Relaxed structures from a DFT study of N at the coincidence interface of Cu(111) with bcc Ta(110)

They can include metastable forms and reference structures, such as a clean host or a free molecule. Learned potentials proposed many of the starting structures, and made any amorphous part.

A periodic cell (Cu97NTa40), relaxed in r2SCAN with the first 24 atoms held:
138
Lattice="7.5846 4.379 0 -2.5282 8.7579 0 0.9129 1.7468 23.9855" pbc="T T T"
Ta 0.338 3.872 20.048
Ta 3.619 4.77 20.002
Ta 6.896 5.652 20.015
Ta 4.634 7.392 20.05
Ta -0.975 8.268 20.037
Ta 0.043 10.903 19.997
Ta 3.338 11.817 20.033
Ta 1.357 6.507 20.109
Ta 2.33 9.189 20.098
Ta 5.619 10.016 20.083
Cu 1.108 2.26 22.237
Cu 2.27 4.449 22.222
Cu 5.094 4.63 22.236
Cu 1.385 11.192 22.22
Cu 3.554 6.615 22.31
Cu 6.22 6.824 22.319
Cu 0.084 9.008 22.298
Cu 5.026 13.202 22.303
Cu 4.904 8.844 22.408
Cu 3.815 10.988 22.425
Cu 6.289 11.154 22.401
Cu 7.389 9.021 22.455
Cu 1.112 6.769 22.619
Cu 2.482 8.844 22.604
Cu 2.839 2.062 0.341
Cu 0.28 2.015 0.415
Cu 4.095 4.219 0.406
Cu 6.621 4.211 0.396
Cu -0.938 8.644 0.38
Cu 2.838 10.787 0.419
Cu 1.55 4.18 0.498
Cu 5.343 6.39 0.51
Cu 1.566 8.622 0.514
Cu 4.108 8.571 0.513
Cu 5.385 10.813 0.456
Cu -0.996 4.213 0.6
Cu 0.282 6.433 0.611
Cu 2.834 6.352 0.551
Cu 1.613 1.293 2.473
Cu 2.87 3.464 2.5
Cu 5.401 3.47 2.486
Cu 6.663 5.649 2.516
Cu 4.114 10.032 2.523
Cu 1.595 10.05 2.514
Cu 5.401 12.24 2.493
Cu 0.322 3.45 2.563
Cu 1.575 5.633 2.594
Cu 4.118 5.633 2.561
Cu -0.966 5.656 2.612
Cu 2.837 7.828 2.571
Cu 5.358 7.82 2.602
Cu 0.316 7.863 2.582
Cu 0.379 0.531 4.564
Cu 1.625 2.718 4.577
Cu 4.157 2.719 4.561
Cu 0.322 4.894 4.646
Cu 2.87 4.892 4.614
Cu 5.42 4.901 4.576
Cu -0.925 7.092 4.646
Cu 1.596 7.069 4.65
Cu 4.117 7.066 4.649
Cu 6.665 7.082 4.62
Cu 0.357 9.287 4.603
Cu 2.87 9.262 4.6
Cu 5.375 9.263 4.646
Cu 4.156 11.467 4.562
Cu 0.39 1.966 6.64
Cu 4.172 4.16 6.624
Cu 0.381 10.727 6.627
Cu 2.91 10.694 6.608
Cu 4.192 12.906 6.598
Cu 1.61 4.162 6.667
Cu 0.353 6.329 6.74
Cu 2.884 6.309 6.743
Cu 5.43 6.33 6.678
Cu -0.881 8.523 6.694
Cu 1.63 8.486 6.686
Cu 4.135 8.486 6.721
Cu 6.668 8.52 6.707
Cu 5.409 10.692 6.698
Cu 2.901 3.455 8.64
Cu 1.651 9.911 8.638
Cu 2.95 12.134 8.588
Cu 0.38 3.394 8.738
Cu 6.756 5.568 8.675
Cu -0.833 9.98 8.711
Cu 5.423 12.128 8.729
Cu -0.873 5.585 8.8
Cu 4.231 5.595 8.777
Cu 0.383 7.786 8.843
Cu 5.454 7.767 8.791
Cu 4.141 9.9 8.764
Cu 1.642 5.571 8.855
Cu 2.892 7.721 8.871
Cu 1.626 11.382 10.472
Cu 1.748 2.682 10.722
Cu 5.621 4.672 10.713
Cu -1.985 9.214 10.748
Cu 6.756 6.889 10.804
Cu -0.967 7.087 10.834
Cu 4.056 11.239 10.814
Cu 0.369 4.698 10.949
Cu 3.136 4.898 10.915
Cu 2.559 9.131 10.935
Cu 5.487 9.263 10.862
Cu 1.482 6.889 10.987
Cu 4.272 7.129 10.963
Ta 0.568 8.885 12.929
Ta 0.604 1.759 13.043
Ta 1.998 11.512 12.95
Ta 1.957 4.313 13.148
Ta 5.178 5.439 13.113
Ta 6.189 8.012 13.149
Ta 3.988 9.612 13.118
Ta 4.972 12.248 13.074
N 2.578 2.224 13.223
Ta -0.294 6.167 13.151
Ta 2.852 7.072 13.188
Ta 3.588 4.839 15.427
Ta 1.296 6.588 15.442
Ta -0.991 8.328 15.39
Ta 2.308 9.217 15.412
Ta 0.054 10.944 15.36
Ta 3.354 11.841 15.431
Ta 0.294 3.965 15.456
Ta 6.831 5.715 15.46
Ta 4.556 7.473 15.469
Ta 5.609 10.093 15.459
Ta 0.934 1.73 17.723
Ta 1.962 4.354 17.743
Ta 5.223 5.242 17.731
Ta 0.676 8.749 17.747
Ta 1.706 11.358 17.721
Ta 4.993 12.241 17.739
Ta -0.314 6.114 17.782
Ta 2.935 7.004 17.777
Ta 6.246 7.872 17.774
Ta 3.964 9.624 17.786

A slab (Cu98NTa40), relaxed in r2SCAN with the first 24 atoms held:
139
Lattice="7.5846 4.379 0 -2.5282 8.7579 0 0 0 34.55" pbc="T T F"
Ta 2.571 2.145 13.294
Ta 0.338 3.872 13.345
Ta 3.619 4.77 13.299
Ta 6.896 5.652 13.312
Ta 4.634 7.392 13.348
Ta -0.975 8.268 13.334
Ta 3.338 11.817 13.331
Ta 1.357 6.507 13.406
Ta 2.33 9.189 13.396
Ta 5.619 10.016 13.38
Cu 1.108 2.26 15.534
Cu 3.913 2.434 15.518
Cu 2.27 4.449 15.52
Cu 5.094 4.63 15.534
Cu 7.554 4.444 15.601
Cu 3.554 6.615 15.607
Cu 6.22 6.824 15.617
Cu 0.084 9.008 15.596
Cu -1.296 6.775 15.698
Cu 4.904 8.844 15.705
Cu 3.815 10.988 15.722
Cu -0.196 4.642 15.753
Cu 1.112 6.769 15.916
Cu 2.482 8.844 15.901
N 3.354 11.774 6.209
Ta 3.936 2.49 6.418
Ta -2.286 7.923 6.426
Ta 0.964 1.821 6.48
Ta 1.942 4.406 6.496
Ta 5.276 5.119 6.509
Ta -0.301 6.014 6.509
Ta 3.037 6.964 6.457
Ta 6.194 7.834 6.452
Ta 0.688 8.593 6.494
Ta 3.96 9.673 6.523
Ta 0.286 3.901 8.729
Ta 3.61 4.762 8.711
Ta 6.905 5.649 8.693
Ta 1.357 6.52 8.747
Ta 4.614 7.401 8.689
Ta 2.329 9.146 8.719
Ta 5.62 10.035 8.742
Ta 3.355 11.776 8.66
Ta 2.546 2.141 8.769
Ta -0.894 8.271 8.788
Ta 0.947 1.712 11.031
Ta 4.237 2.582 11.03
Ta 1.966 4.352 11.045
Ta 5.246 5.2 11.021
Ta 4.997 12.212 11.046
Ta -0.315 6.068 11.1
Ta 2.984 6.973 11.066
Ta 6.237 7.835 11.055
Ta 0.71 8.699 11.074
Ta 3.978 9.607 11.073
Cu 3.724 3.845 17.624
Cu -0.079 1.616 17.683
Cu 2.475 1.671 17.659
Cu 1.167 3.8 17.704
Cu 6.254 3.814 17.702
Cu 4.98 6.002 17.69
Cu -1.312 8.22 17.736
Cu 2.441 5.966 17.79
Cu 3.727 8.141 17.841
Cu 6.229 8.175 17.793
Cu 2.455 10.408 17.786
Cu 4.999 10.36 17.796
Cu -0.108 5.996 17.875
Cu 1.169 8.218 17.88
Cu 1.203 0.917 19.778
Cu -0.064 3.082 19.809
Cu 2.47 3.105 19.762
Cu 4.984 3.11 19.794
Cu 3.732 5.275 19.797
Cu 6.259 5.283 19.781
Cu 1.18 9.682 19.843
Cu 3.706 9.652 19.846
Cu 4.98 11.854 19.805
Cu -1.357 5.259 19.877
Cu 1.188 5.262 19.851
Cu 4.986 7.447 19.851
Cu -0.095 7.47 19.876
Cu 2.443 7.451 19.873
Cu 1.202 2.373 21.862
Cu 3.72 2.381 21.875
Cu -0.078 4.547 21.906
Cu 2.461 4.555 21.878
Cu 4.991 4.563 21.868
Cu 7.517 4.562 21.862
Cu -1.355 6.742 21.908
Cu 1.178 6.737 21.917
Cu 3.716 6.737 21.902
Cu 6.254 6.742 21.886
Cu -0.082 8.943 21.895
Cu 2.442 8.934 21.907
Cu 4.967 8.925 21.912
Cu 3.713 11.129 21.881
Cu -0.068 1.634 23.94
Cu 2.456 1.638 23.947
Cu 1.193 3.821 23.95
Cu 3.722 3.826 23.945
Cu 6.249 3.826 23.94
Cu -0.085 6.007 23.969
Cu 2.45 6.007 23.961
Cu 4.984 6.01 23.953
Cu -1.343 8.203 23.954
Cu 1.181 8.2 23.966
Cu 3.708 8.196 23.966
Cu 6.241 8.197 23.962
Cu 2.45 10.394 23.953
Cu 4.971 10.388 23.963
Cu 1.188 0.908 26.008
Cu -0.077 3.095 26.01
Cu 2.454 3.098 26.008
Cu 4.981 3.098 26.007
Cu -1.348 5.283 26.021
Cu 1.183 5.284 26.017
Cu 3.715 5.286 26.013
Cu 6.247 5.286 26.006
Cu -0.083 7.474 26.021
Cu 2.445 7.472 26.021
Cu 4.975 7.473 26.018
Cu 1.185 9.666 26.014
Cu 3.709 9.663 26.018
Cu 4.976 11.854 26.012
Cu 1.187 2.37 28.05
Cu 3.714 2.371 28.052
Cu -0.081 4.557 28.058
Cu 2.45 4.559 28.054
Cu 4.979 4.56 28.05
Cu 7.507 4.56 28.05
Cu -1.346 6.748 28.06
Cu 1.182 6.747 28.062
Cu 3.711 6.747 28.059
Cu 6.242 6.748 28.053
Cu -0.08 8.938 28.057
Cu 2.446 8.937 28.06
Cu 4.974 8.937 28.061
Cu 3.712 11.128 28.055

A slab (Cu98NTa40), relaxed in r2SCAN with the first 24 atoms held:
139
Lattice="7.5846 4.379 0 -2.5282 8.7579 0 0 0 34.55" pbc="T T F"
Ta 2.571 2.145 13.294
Ta 0.338 3.872 13.345
Ta 3.619 4.77 13.299
Ta 6.896 5.652 13.312
Ta 4.634 7.392 13.348
Ta -0.975 8.268 13.334
Ta 3.338 11.817 13.331
Ta 1.357 6.507 13.406
Ta 2.33 9.189 13.396
Ta 5.619 10.016 13.38
Cu 1.108 2.26 15.534
Cu 3.913 2.434 15.518
Cu 2.27 4.449 15.52
Cu 5.094 4.63 15.534
Cu 7.554 4.444 15.601
Cu 3.554 6.615 15.607
Cu 6.22 6.824 15.617
Cu 0.084 9.008 15.596
Cu -1.296 6.775 15.698
Cu 4.904 8.844 15.705
Cu 3.815 10.988 15.722
Cu -0.196 4.642 15.753
Cu 1.112 6.769 15.916
Cu 2.482 8.844 15.901
Ta 0.951 1.712 6.494
Ta 4.236 2.576 6.497
Ta 1.959 4.341 6.498
Ta 5.245 5.207 6.495
Ta -0.32 6.086 6.509
Ta 2.972 6.966 6.509
Ta 6.254 7.838 6.502
Ta 0.695 8.71 6.507
Ta 3.988 9.589 6.51
Ta 4.999 12.217 6.502
Ta 2.593 2.144 8.711
Ta 0.313 3.901 8.725
Ta 3.602 4.774 8.712
Ta 6.89 5.65 8.712
Ta 1.326 6.526 8.744
Ta 4.612 7.402 8.734
Ta -0.944 8.273 8.732
Ta 2.342 9.15 8.742
Ta 5.626 10.027 8.744
Ta 3.355 11.777 8.721
Ta 0.956 1.707 11.03
Ta 4.231 2.579 11.037
Ta 1.962 4.342 11.039
Ta 5.24 5.213 11.033
Ta -0.311 6.076 11.094
Ta 2.966 6.973 11.077
Ta 6.252 7.836 11.064
Ta 0.702 8.705 11.075
Ta 3.981 9.598 11.087
Ta 5.001 12.218 11.054
Cu 3.728 3.842 17.625
Cu -0.074 1.613 17.686
Cu 2.479 1.667 17.66
Cu 1.169 3.797 17.703
Cu 6.259 3.811 17.702
Cu 4.984 5.999 17.69
Cu -1.308 8.218 17.736
Cu 2.445 5.964 17.789
Cu 3.731 8.137 17.837
Cu 6.234 8.171 17.794
Cu 2.459 10.406 17.787
Cu 5.002 10.357 17.798
Cu -0.106 5.993 17.877
Cu 1.173 8.217 17.883
Cu 1.211 0.913 19.781
Cu -0.058 3.077 19.811
Cu 2.474 3.1 19.761
Cu 4.99 3.107 19.794
Cu 1.194 5.257 19.849
Cu 3.737 5.271 19.796
Cu 6.263 5.279 19.78
Cu 4.99 7.442 19.849
Cu 3.711 9.645 19.845
Cu 1.187 9.68 19.848
Cu 4.988 11.849 19.805
Cu -1.352 5.252 19.88
Cu 2.449 7.448 19.873
Cu -0.089 7.465 19.877
Cu 1.208 2.366 21.866
Cu 3.728 2.379 21.876
Cu -0.071 4.538 21.908
Cu 2.468 4.548 21.878
Cu 4.997 4.558 21.869
Cu 7.526 4.555 21.86
Cu -1.345 6.73 21.91
Cu 1.185 6.728 21.916
Cu 3.721 6.729 21.903
Cu 6.257 6.734 21.886
Cu -0.071 8.934 21.899
Cu 2.449 8.926 21.911
Cu 4.97 8.915 21.914
Cu 3.723 11.121 21.875
Cu -0.064 1.631 23.935
Cu 2.466 1.635 23.946
Cu 6.254 3.82 23.93
Cu -1.333 8.194 23.948
Cu 2.456 10.391 23.949
Cu 1.203 3.818 23.955
Cu 3.727 3.825 23.953
Cu -0.071 6 23.973
Cu 2.458 6 23.966
Cu 4.985 6.006 23.959
Cu 1.191 8.188 23.971
Cu 3.712 8.185 23.975
Cu 6.244 8.19 23.962
Cu 4.978 10.379 23.96
Cu 1.19 0.897 25.983
Cu -0.06 3.094 25.998
Cu 2.464 3.095 26.021
Cu 4.985 3.09 25.999
Cu -1.331 5.282 26.011
Cu 1.203 5.28 26.037
Cu 3.719 5.281 26.036
Cu 6.25 5.281 25.996
Cu -0.07 7.463 26.032
Cu 2.456 7.454 26.044
Cu 4.979 7.464 26.034
Cu 1.194 9.646 26.003
Cu 3.718 9.651 26.011
Cu 4.977 11.848 25.991
Cu 1.192 2.333 28.032
Cu 3.728 2.331 28.035
Cu -0.09 4.539 28.046
Cu 5.019 4.531 28.038
Cu 7.507 4.551 28.037
Cu 6.279 6.745 28.035
Cu -1.368 6.754 28.042
Cu -0.096 8.94 28.037
Cu 5.001 8.95 28.044
Cu 3.719 11.117 28.045
Cu 2.462 8.955 28.051
Cu 2.465 4.455 28.154
Cu 1.112 6.783 28.156
Cu 3.8 6.777 28.156
N 2.452 6.006 29.104

A slab (Cu98NTa40), relaxed in r2SCAN with the first 24 atoms held:
139
Lattice="7.5846 4.379 0 -2.5282 8.7579 0 0 0 34.55" pbc="T T F"
Ta 2.571 2.145 13.294
Ta 0.338 3.872 13.345
Ta 3.619 4.77 13.299
Ta 6.896 5.652 13.312
Ta 4.634 7.392 13.348
Ta -0.975 8.268 13.334
Ta 3.338 11.817 13.331
Ta 1.357 6.507 13.406
Ta 2.33 9.189 13.396
Ta 5.619 10.016 13.38
Cu 1.108 2.26 15.534
Cu 3.913 2.434 15.518
Cu 2.27 4.449 15.52
Cu 5.094 4.63 15.534
Cu 7.554 4.444 15.601
Cu 3.554 6.615 15.607
Cu 6.22 6.824 15.617
Cu 0.084 9.008 15.596
Cu -1.296 6.775 15.698
Cu 4.904 8.844 15.705
Cu 3.815 10.988 15.722
Cu -0.196 4.642 15.753
Cu 1.112 6.769 15.916
Cu 2.482 8.844 15.901
Ta 0.951 1.712 6.494
Ta 4.236 2.576 6.498
Ta 1.959 4.341 6.498
Ta 5.245 5.207 6.496
Ta -0.319 6.086 6.51
Ta 2.972 6.966 6.509
Ta 6.254 7.839 6.503
Ta 0.695 8.709 6.508
Ta 3.988 9.589 6.51
Ta 4.999 12.216 6.502
Ta 2.593 2.144 8.711
Ta 0.313 3.901 8.725
Ta 3.601 4.774 8.712
Ta 6.89 5.649 8.712
Ta 1.326 6.526 8.745
Ta 4.612 7.402 8.734
Ta -0.944 8.273 8.732
Ta 2.342 9.149 8.742
Ta 5.627 10.027 8.744
Ta 3.355 11.776 8.722
Ta 0.956 1.706 11.03
Ta 4.231 2.578 11.037
Ta 1.962 4.342 11.039
Ta 5.24 5.212 11.033
Ta -0.311 6.077 11.094
Ta 2.967 6.973 11.077
Ta 6.252 7.836 11.064
Ta 0.702 8.704 11.075
Ta 3.982 9.598 11.087
Ta 5.002 12.217 11.054
Cu 3.731 3.84 17.628
Cu -0.074 1.613 17.684
Cu 2.479 1.668 17.66
Cu 1.172 3.796 17.704
Cu 6.259 3.811 17.703
Cu 4.985 5.999 17.694
Cu -1.307 8.216 17.735
Cu 2.446 5.961 17.787
Cu 3.731 8.137 17.84
Cu 6.233 8.17 17.794
Cu 2.461 10.404 17.788
Cu 5.003 10.356 17.797
Cu -0.103 5.994 17.876
Cu 1.174 8.214 17.882
Cu 1.211 0.911 19.778
Cu -0.055 3.079 19.81
Cu 2.478 3.099 19.765
Cu 4.994 3.103 19.796
Cu 3.739 5.271 19.797
Cu 6.268 5.277 19.782
Cu 3.714 9.645 19.849
Cu 1.187 9.677 19.844
Cu 4.989 11.848 19.806
Cu -1.348 5.254 19.877
Cu 1.196 5.258 19.85
Cu 2.451 7.445 19.872
Cu 4.993 7.443 19.851
Cu -0.089 7.465 19.879
Cu 1.213 2.363 21.861
Cu 3.733 2.371 21.876
Cu -0.066 4.543 21.91
Cu 2.472 4.549 21.877
Cu 5.004 4.554 21.866
Cu 7.53 4.551 21.867
Cu -1.344 6.733 21.913
Cu 1.187 6.731 21.919
Cu 3.727 6.729 21.902
Cu 6.266 6.733 21.883
Cu -0.072 8.934 21.899
Cu 2.449 8.923 21.91
Cu 4.979 8.916 21.913
Cu 3.726 11.117 21.88
Cu -0.051 1.628 23.94
Cu 2.469 1.629 23.946
Cu 1.207 3.815 23.949
Cu 3.734 3.82 23.941
Cu 6.264 3.814 23.936
Cu 5 6.003 23.948
Cu -0.071 6.003 23.982
Cu 2.459 6.003 23.957
Cu -1.328 8.194 23.968
Cu 1.19 8.193 23.98
Cu 3.719 8.188 23.964
Cu 6.255 8.193 23.959
Cu 2.461 10.385 23.952
Cu 4.985 10.38 23.965
Cu 1.216 0.899 26.017
Cu -0.063 3.095 26
Cu 2.47 3.086 25.994
Cu 4.997 3.094 25.992
Cu -1.338 5.284 26.029
Cu 1.207 5.28 26.029
Cu 3.734 5.274 25.998
Cu 6.272 5.274 25.995
Cu 2.46 7.452 26.033
Cu 4.994 7.461 26
Cu 1.193 9.656 26.028
Cu 3.716 9.65 26.012
Cu 4.998 11.837 26.02
Cu -0.064 7.464 26.052
Cu 1.203 2.397 28.029
Cu 3.736 2.391 28.035
Cu 2.501 4.54 28.038
Cu 5.016 4.546 28.04
Cu 7.501 4.564 28.04
Cu 3.765 6.712 28.042
Cu 6.268 6.738 28.039
Cu 4.967 8.897 28.039
Cu 3.698 11.101 28.034
Cu -0.069 4.524 28.051
Cu 2.476 8.928 28.056
Cu -1.42 6.684 28.169
Cu 1.29 6.682 28.175
Cu -0.069 9.038 28.173
N -0.066 7.47 29.09
